Relaxed structures: amorphous Ta52Ti21Ge20Hf7 oxide

A learned potential made each cell by melting and quenching, and DFT then relaxed it at 0 K.

A cell of the glass, with its volume free (Ge6Hf2O70Ta16Ti7), relaxed in r2SCAN+rVV10:
101
Lattice="11.1082 0 0 0 11.1082 0 0 0 11.1082" pbc="T T T"
O 9.89 3.926 0.069
Ta 7.655 0.898 0.363
Hf 3.463 5.095 0.486
O 4.569 6.71 0.551
O 0.743 1.128 0.688
Ti 0.328 4.878 0.705
O 1.796 6.154 0.763
Ge 4.129 8.346 0.821
O 1.818 3.668 0.859
O 2.38 8.651 0.871
O 3.016 0.122 0.958
Ge 2.347 1.939 1.03
Ti 8.64 5.338 0.998
O 11.021 8.346 1.155
O 8.642 7.129 1.276
O 5.987 0.323 1.381
Hf 1.067 10.219 1.376
O 4.493 4.094 1.903
O 8.459 1.214 2.033
O 10.439 5.374 2.096
O 10.208 10.362 2.078
O 7.477 4.609 2.189
O 7.672 9.485 2.267
Ta 9.408 8.485 2.367
O 4.849 8.86 2.35
O 2.484 1.987 2.857
Ta 6.03 10.258 2.882
Ta 5.884 4.317 3.096
O 5.442 6.21 3.247
O 1.754 10.32 3.331
Ti 9.211 0.21 3.377
O 6.106 2.461 3.478
O 10.487 7.529 3.669
O 4.564 0.11 3.808
O 8.065 7.335 3.885
Ta 2.798 0.537 4.037
O 9.549 4.065 4.041
Ti 10.535 5.636 4.1
Ge 6.344 7.355 4.144
O 7.31 0.18 4.157
O 10.355 1.278 4.249
O 9.288 9.595 4.201
O 1.168 5.32 4.454
O 5.902 8.989 4.667
Ge 6.767 1.7 4.892
Ti 9.875 2.789 5.208
O 6.051 4.315 5.163
Ta 9.314 8.101 5.453
O 8.186 2.32 5.702
O 9.817 6.274 5.719
O 6.021 6.775 5.797
O 2.564 0.641 5.897
O 3.511 4.95 5.881
O 5.626 1.452 6.165
O 0.043 3.625 6.19
Ta 1.63 4.74 6.242
O 10.685 8.948 6.369
O 7.825 8.571 6.561
Ta 5.264 5.04 6.674
Ta 5.729 8.496 6.815
O 4.464 9.895 6.831
O 2.073 8.971 7.275
O 2.252 3.31 7.389
O 1.536 6.209 7.365
O 4.279 7.13 7.356
Ti 2.948 10.737 7.483
O 4.944 3.485 7.839
O 7.203 10.994 7.805
Ge 0.222 9.447 7.899
Ta 6.176 1.432 8.014
O 6.594 5.646 7.969
Ge 2.65 7.447 7.988
O 0.975 11.065 8.01
O 4.146 1.162 8.416
O 7.536 2.608 8.397
O 10.382 2.156 8.631
O 9.251 4.675 8.593
O 6.24 8.683 8.569
O 9.827 10.278 8.605
Ta 3.231 2.9 8.892
Ti 8.058 5.989 8.947
O 0.264 8.04 8.936
Ta 8.053 9.52 8.887
O 8.644 7.732 9.082
O 3.099 10.363 9.333
O 1.67 1.905 9.536
Ta 9.042 3.049 9.587
O 3.362 4.588 9.696
O 2.656 7.405 9.716
Ta 0.152 0.741 9.755
O 6.008 0.86 9.967
Ta 4.26 0.121 10.508
O 0.615 10.061 10.484
O 9.466 1.103 10.577
O 7.644 5.402 10.602
O 10.871 6.18 10.591
O 7.856 10.193 10.584
Ta 0.926 7.692 10.695
O 3.745 2.156 10.927
O 4.93 9.508 10.901
O 7.568 2.67 10.957

A cell of the glass, with its volume free (Ge6Hf2O68Ta16Ti6), relaxed in r2SCAN+rVV10:
98
Lattice="10.8361 0 0 0 10.8361 0 0 0 10.8361" pbc="T T T"
O 5.843 3.38 0.123
Ge 9.239 6.267 0.098
O 3.503 10.699 0.335
Ta 8.049 0.567 0.4
O 0.602 3.256 0.399
O 3.582 4.246 0.526
Ge 6.506 6.903 0.738
Ge 1.862 4.501 0.823
Ti 2.483 9.403 0.908
O 9.221 10.186 1.452
O 8.976 3.73 1.706
Ta 5.321 3.902 1.803
O 6.594 5.481 1.797
O 9.124 6.266 1.824
O 6.465 8.183 1.9
O 3.64 8.462 1.956
Ti 10.533 3.186 2.202
O 7.643 0.982 2.285
O 1.214 9.499 2.273
O 1.441 4.391 2.54
O 5.112 2.209 2.646
O 10.337 1.51 2.785
O 4.012 4.795 2.94
Ti 8.332 5.069 2.945
Ti 4.997 8.309 3.066
Ta 9.13 0.007 3.201
O 6.869 3.826 3.379
O 1.619 6.898 3.465
O 9.694 8.628 3.549
O 5.173 9.9 3.744
O 9.952 4.15 3.871
Ta 0.815 8.635 3.918
Ta 2.738 5.517 4.069
O 4.247 6.929 4.198
Ta 6.143 2.3 4.271
O 8.335 6.318 4.27
O 7.747 9.815 4.308
Ge 8.276 8.055 4.612
O 10.786 10.553 4.577
O 8.216 1.36 4.69
O 6.428 7.991 5.032
O 2.271 9.257 5.006
O 1.896 3.984 5.104
O 4.761 3.154 5.173
Ge 0.129 3.888 5.247
Ge 6.104 9.921 5.336
O 5.446 0.816 5.377
O 0.329 7.68 5.592
O 2.422 0.998 5.841
O 10.553 2.324 5.908
Ti 5.195 6.762 5.911
Ti 0.622 0.659 5.977
O 6.305 5.386 6.004
O 3.174 5.875 6.046
O 7.133 2.925 6.144
O 0.177 5.242 6.339
O 8.74 8.145 6.312
O 4.703 9.214 6.285
Ta 8.289 1.324 6.585
Hf 4.118 1.864 6.644
Ta 2.907 9.595 6.783
O 7.168 10.701 6.777
Ta 10.126 7.043 6.981
O 9.793 0.312 7.16
Ta 7.383 4.455 7.337
O 1.133 10.282 7.363
Ta 2.081 4.937 7.451
O 8.714 5.744 7.468
O 3.281 3.424 7.594
O 5.236 7.07 7.693
O 3.664 0.178 7.912
O 8.758 2.888 8.024
O 2.692 8.191 8.008
O 0.874 6.349 8.24
O 5.334 1.97 8.333
O 0.791 3.735 8.381
O 10.458 8.368 8.353
O 6.174 4.577 8.661
O 3.273 5.541 8.844
Ta 10.574 10.37 8.928
Ta 4.283 7.584 9.223
O 0.172 1.31 9.322
Hf 4.457 3.715 9.446
O 4.92 9.279 9.429
Ta 10.216 3.099 9.469
Ta 4.588 0.528 9.655
O 8.889 10.392 9.73
Ta 1.01 7.518 9.764
O 3.534 2.03 10.04
O 9.559 4.83 9.998
O 1.005 9.567 10.161
O 7.717 6.906 10.333
O 6.289 0.517 10.549
O 2.746 7.91 10.527
O 5.066 6.591 10.649
O 8.917 2.073 10.665
O 1.258 5.887 10.832
O 10.292 7.644 10.789

A cell of the glass, with its volume free (Ge6Hf2O70Ta16Ti7), relaxed in r2SCAN+rVV10:
101
Lattice="11.0799 0 0 0 11.0799 0 0 0 11.0799" pbc="T T T"
O 10.925 5 0
O 2.839 2.002 0.094
Ta 3.939 3.718 0.071
O 4.982 5.301 0.226
Ge 6.698 5.601 0.17
Ge 8.55 2.898 0.408
O 2.814 7.288 0.376
O 7.519 9.557 0.65
O 7.828 4.415 0.827
O 7.692 1.472 0.903
Ta 9.897 9.233 0.864
O 2.985 10.456 0.937
O 5.39 2.861 1.039
O 0.57 8.731 1.078
Ge 10.969 1.223 1.209
O 10.113 2.801 1.337
O 6.715 6.911 1.343
O 1.255 6.016 1.629
O 9.917 10.972 1.628
Ti 6.109 1.446 1.79
O 3.04 3.877 1.829
Ti 10.998 4.719 1.879
Ta 6.155 8.627 1.856
O 9.216 7.925 2.005
O 5.636 10.654 2.129
O 1.278 1.395 2.194
Hf 2.138 7.82 2.252
O 4.23 8.566 2.373
O 3.93 1.388 2.699
O 9.703 5.546 2.748
Ta 3.78 10.594 2.683
Ta 2.404 2.737 3.146
O 0.839 3.799 3.261
O 6.883 1.909 3.387
O 2.067 9.693 3.389
O 0.493 7.62 3.574
O 6.77 8.64 3.566
Ta 9.728 7.222 3.75
O 2.806 6.706 3.877
O 9.707 1.811 4.133
O 9.271 9.073 4.337
O 1.81 1.222 4.632
O 3.478 3.328 4.676
O 3.959 10.561 4.714
Ta 7.973 2.464 4.814
O 8.145 6.961 4.959
Ge 0.05 1.495 5.117
O 8.663 4.255 5.134
O 10.748 6.067 5.229
Ta 1.542 6.755 5.213
Ti 7.725 9.008 5.214
Ta 1.947 10.301 5.254
O 6.642 10.537 5.428
O 6.267 3.371 5.509
O 0.154 10.91 5.691
O 1.21 8.598 5.785
O 0.254 2.906 6.069
Ge 8.032 5.605 6.106
Ta 4.571 3.204 6.167
O 1.632 5.062 6.193
O 8.073 1.429 6.302
Ta 5.083 10.233 6.438
O 5.629 8.46 6.583
O 4.597 1.438 6.776
Ta 10.714 4.578 6.802
O 6.461 5.736 6.772
O 2.64 7.077 6.907
O 8.642 9.15 6.927
O 3.013 9.936 6.884
O 9.3 5.882 7.276
O 3.871 4.475 7.405
O 9.353 3.395 7.543
O 10.045 0.58 7.922
Ti 2.384 5.472 7.972
Ti 1.93 8.571 7.966
O 0.334 9.312 8.099
Ta 8.567 1.861 8.24
Hf 6.069 7.039 8.219
Ta 9.601 9.886 8.319
O 5.55 10.572 8.262
O 6.71 2.093 8.438
O 0.665 4.741 8.353
O 3.15 0.833 8.876
Ti 5.018 1.384 8.892
O 4.236 7.139 8.977
O 7.038 8.565 9.009
O 1.52 7.031 9.111
O 8.13 11.025 9.265
O 4.579 3.03 9.51
O 7.002 5.936 9.596
O 2.71 9.414 9.553
O 9.137 2.559 9.929
Ta 6.654 10.088 10.04
O 2.569 4.814 10.104
O 9.694 9.036 10.086
Ge 3.742 8.18 10.308
Ta 2.365 0.387 10.483
O 5.505 0.525 10.521
O 0.464 0.639 10.69
Ti 1.316 5.984 10.728
O 5.193 8.886 10.967

A cell of the glass, with its volume free (Ge6Hf3O70Ta16Ti6), relaxed in r2SCAN+rVV10:
101
Lattice="11.1096 0 0 0 11.1096 0 0 0 11.1096" pbc="T T T"
O 8.763 5.755 0.147
O 8.355 2.057 0.247
O 0.368 4.856 0.396
O 6.137 10.678 0.601
O 3.01 5.927 0.757
O 3.945 8.622 0.781
O 0.018 1.56 0.876
O 2.391 3.38 0.963
Ta 1.868 1.547 1.135
O 0.945 8.219 1.069
Ta 4.351 10.44 1.242
O 8.966 10.77 1.253
Ta 9.981 5.193 1.417
O 2.448 10.869 1.366
Ta 4.602 3.347 1.518
O 7.591 8.058 1.494
O 4.276 1.505 1.578
Ta 9.397 1.456 1.724
Ge 3.642 7.193 1.727
O 9.547 3.497 2.137
O 6.295 3.675 2.101
O 5.226 6.565 2.152
Ge 8.388 9.449 2.222
O 10.768 6.436 2.581
O 8.236 5.674 2.657
O 3.693 4.064 3.015
Ta 0.723 7.968 3.007
O 4.861 9.841 2.96
O 7.953 1.834 3.074
O 2.523 7.373 3.077
O 1.783 1.817 3.199
Ta 6.758 6.713 3.232
O 9.786 9.07 3.271
O 10.408 0.9 3.382
O 1.293 9.847 3.408
O 7.438 10.419 3.506
Hf 7.923 3.868 3.629
Ge 2.472 3.297 4.012
O 7.498 8.17 4.153
Ta 0.762 0.2 4.33
O 1.186 4.326 4.458
O 6.587 5.32 4.513
Ti 7.238 1.019 4.574
O 5.178 7.574 4.657
Ta 5.756 9.465 4.66
O 5.418 0.48 4.842
O 9.508 3.988 4.778
O 0.353 7.602 4.878
O 3.643 2.533 5.126
O 6.737 2.83 5.114
Hf 8.854 9.697 5.144
O 2.168 0.585 5.512
O 8.636 0.593 5.516
O 4.166 5.009 5.527
O 10.91 10.218 5.667
Ti 10.93 4.531 5.782
O 4.26 9.751 5.865
Ta 5.169 3.452 6.045
O 7.019 9.79 6.005
Ti 3.909 0.687 6.06
Ti 5.272 6.381 6.1
Ti 0.353 8.525 6.43
O 9.388 8.362 6.558
O 0.203 3.062 6.741
O 9.789 5.673 6.712
O 6.952 6.891 6.656
O 2.154 8.492 6.661
O 1.357 5.743 6.941
Ge 8.622 6.858 7.122
O 4.789 1.989 7.167
O 4.137 7.244 7.35
O 5.702 4.694 7.404
Ge 3.838 9.113 7.539
O 3.325 10.949 7.702
Ta 2.176 6.838 8.082
O 1.028 0.915 8.31
O 0.338 7.953 8.266
O 5.411 9.487 8.305
Ge 0.291 2.503 8.397
O 8.495 6.856 8.844
O 9.737 2.467 8.943
O 2.767 8.842 9.037
O 7.015 0.862 9.108
O 3.347 5.46 9.066
O 1.312 3.6 9.325
Ta 2.291 10.973 9.348
Hf 5.438 4.996 9.418
Ti 8.052 2.331 9.621
O 6.987 3.751 9.554
Ta 6.11 10.469 9.749
O 1.342 6.524 9.907
O 7.424 9.155 10.022
O 0.782 10.112 10.155
O 6.182 6.556 10.332
Ta 0.435 8.27 10.34
O 4.155 10.789 10.273
O 2.369 1.413 10.423
Ta 7.901 7.371 10.526
Ta 2.16 4.758 10.61
O 4.43 3.928 10.784
O 9.79 8.165 10.757

A cell of the glass, with its volume free (Ge7Hf2O70Ta16Ti6), relaxed in r2SCAN+rVV10:
101
Lattice="11.3351 0 0 0 11.3351 0 0 0 11.3351" pbc="T T T"
O 1.624 4.555 0.238
O 9.561 2.917 0.268
O 10.351 5.218 0.329
Ta 1.271 11.146 0.275
Ta 9.906 7.204 0.403
O 10.589 10.788 0.445
O 3.12 0.231 0.493
O 0.43 7.487 0.629
Ta 1.925 6.293 0.717
Ta 5.199 5.052 0.832
O 3.786 6.359 0.838
O 7.016 4.292 1.024
O 6.193 6.897 1.001
Ge 6.838 10.704 1.178
O 5.809 0.822 1.268
Ta 8.824 4.361 1.386
O 5.493 9.622 1.723
Ge 4.154 0.725 1.803
O 9.723 8.521 1.846
O 8.889 6.265 1.907
O 0.413 3.184 1.957
O 1.132 10.848 2.15
O 3.496 2.288 2.268
Ge 5.757 8.008 2.297
O 8.165 10.866 2.259
O 4.73 4.642 2.658
O 1.816 6.434 2.664
Hf 10.06 10.496 2.658
O 10.094 1.108 3.08
O 9.064 3.793 3.123
O 3.631 11.192 3.233
Ge 11.281 2.287 3.329
O 4.506 7.376 3.331
O 7.147 7.986 3.345
Ti 8.876 7.655 3.405
Ge 3.856 3.404 3.532
Ge 1.567 7.364 4.096
Ta 1.93 10.955 4.069
O 9.251 9.266 4.24
O 1.294 1.508 4.304
O 2.379 9.006 4.277
O 0.126 10.364 4.313
O 2.468 3.873 4.471
O 11.239 7.548 4.463
O 11.055 3.494 4.649
O 8.938 6.178 4.554
O 5.046 2.928 4.775
Ta 9.307 4.463 5.033
Ti 4.704 6.84 5.059
O 6.251 5.824 5.18
O 2.657 6.905 5.455
O 7.758 3.632 5.668
Hf 10.586 9.114 5.828
Ta 1.348 3.102 5.907
Ta 5.918 4.103 5.95
O 4.735 8.383 5.936
O 2.679 10.897 5.914
O 4.235 5.239 6.293
Ta 2.875 8.917 6.377
O 2.662 2.04 6.677
O 10.079 4.85 6.681
O 1.054 8.73 6.7
O 10.448 10.812 6.844
O 11.258 2.231 6.946
O 1.407 4.701 6.908
O 9.444 7.949 6.992
Ti 2.899 5.628 7.456
O 5.679 3.626 7.726
Ti 2.896 0.544 7.775
Ge 10.957 0.758 7.845
O 7.747 1.479 7.903
O 3.087 7.498 7.906
O 3.353 9.954 8.083
O 1.283 0.417 8.469
Ti 10.296 4.753 8.509
O 7.023 7.568 8.596
O 8.665 9.872 8.732
O 3.446 4.603 8.771
Ta 8.874 7.937 8.759
O 3.919 1.572 8.965
O 8.82 3.908 9.034
O 10.206 6.445 9.095
O 9.996 0.874 9.338
Ta 4.73 3.22 9.398
Ta 8.142 2.134 9.462
O 0.167 3.748 9.472
Ta 3.111 8.556 9.586
O 6.415 2.703 10.036
O 5.701 5.569 10.203
O 2.251 7.05 10.26
Ti 6.374 7.199 10.307
O 4.797 8.406 10.268
O 9.956 8.684 10.389
Ta 9.116 10.575 10.421
O 1.84 9.737 10.463
O 8.235 6.954 10.667
O 7.993 0.713 10.863
O 0.881 1.583 11.08
O 4.306 3.665 11.247
O 7.546 9.66 11.239
Ta 0.131 3.32 11.321
